Relaxed crystal structures

Li2PdAl (F-43m), relaxed in PBEsol:
{"group": "F-43m", "cell": {"a": 6.035}, "sites": [["Li", "4a", 0, 0, 0], ["Li", "4c", 0.25, 0.25, 0.25], ["Pd", "4b", 0.5, 0.5, 0.5], ["Al", "4d", 0.75, 0.75, 0.75]]}

LiMgPdAl (F-43m), relaxed in r2SCAN:
{"group": "F-43m", "cell": {"a": 6.235}, "sites": [["Li", "4a", 0, 0, 0], ["Mg", "4c", 0.25, 0.25, 0.25], ["Pd", "4b", 0.5, 0.5, 0.5], ["Al", "4d", 0.75, 0.75, 0.75]]}

TcPdAl2 (P4/mmm), relaxed in r2SCAN:
{"group": "P4/mmm", "cell": {"a": 4.211, "c": 3.135}, "sites": [["Tc", "1a", 0, 0, 0], ["Pd", "1c", 0.5, 0.5, 0], ["Al", "2e", 0, 0.5, 0.5]]}

RuPdAl2 (P4/mmm), relaxed in r2SCAN:
{"group": "P4/mmm", "cell": {"a": 3.036, "c": 5.927}, "sites": [["Ru", "1a", 0, 0, 0], ["Pd", "1b", 0, 0, 0.5], ["Al", "2h", 0.5, 0.5, 0.2329]]}

OsPdAl2 (P4/mmm), relaxed in r2SCAN:
{"group": "P4/mmm", "cell": {"a": 3.051, "c": 5.934}, "sites": [["Os", "1a", 0, 0, 0], ["Pd", "1b", 0, 0, 0.5], ["Al", "2h", 0.5, 0.5, 0.234]]}
